Relaxed point defects in STe5Cd6 (Cm)

Each is one defect in a periodic cell, named by the atoms that it adds and removes. Nearby atoms may have rearranged, and its site needn't be the most stable one. Unless it was free, the lattice is the bulk crystal's, which may come from another functional.

One Cd vacancy (Cd29S5Te25), relaxed in r2SCAN+rVV10:
59
Lattice="-10.4386 0 7.3801 -10.4386 13.5907 7.3801 -9.1509 -6.7954 -7.4039" pbc="T T T"
Cd -12.933 -4.495 -4.59
Te -10.285 -4.307 -3.775
Te -14.367 -6.761 -3.706
Te -14.36 -2.207 -3.709
Cd -6.633 -2.093 -1.021
Cd -10.265 -0.036 -1.009
Cd -14.445 -2.093 -0.875
Cd -14.461 2.047 -0.866
Cd -18.446 -4.579 -0.823
Cd -18.179 -0.112 -0.805
Cd -18.375 4.743 -0.846
Te -11.733 2.245 -0.074
S -19.602 -6.761 -0.006
Te -15.694 -4.51 -0.018
Te -11.732 -2.295 -0.042
S -15.701 -0.021 -0.005
S -7.849 -0.016 -0.032
Te -15.652 4.509 -0.034
Te -19.594 -2.269 0.294
Cd -7.815 0.015 2.529
Cd -11.76 6.821 2.52
Cd -15.746 -0.134 2.584
Cd -19.625 6.922 2.578
Cd -11.774 2.242 2.738
Cd -11.732 -2.278 2.766
Cd -19.646 2.199 2.789
Cd -15.67 4.526 2.782
Cd -7.861 4.519 2.776
Cd -15.767 9.21 2.81
Te -17.344 -2.206 3.568
Te -20.722 -0.261 3.561
Te -13.121 -0.025 3.698
Te -24.748 2.168 3.678
Te -16.97 2.197 3.68
Te -9.148 2.204 3.73
Te -20.878 4.603 3.656
Te -13.021 4.582 3.699
Te -17 6.816 3.7
Te -9.188 6.794 3.74
Te -13.091 9.022 3.686
Cd -20.963 8.871 6.371
Cd -12.886 0.014 6.547
Cd -17.044 2.067 6.511
Cd -20.98 4.705 6.488
Cd -24.643 6.818 6.516
Cd -16.776 6.804 6.544
Cd -13.123 8.872 6.526
Cd -12.995 4.714 6.552
Te -18.275 4.509 7.347
S -22.195 6.807 7.333
Te -14.386 11.307 7.32
Te -14.345 2.306 7.366
S -14.337 6.778 7.381
Te -18.276 9.078 7.357
Te -10.421 9.081 7.369
Cd -14.186 6.756 9.964
Cd -14.376 11.316 10.133
Cd -18.252 9.045 10.163
Te -19.531 11.382 11.1
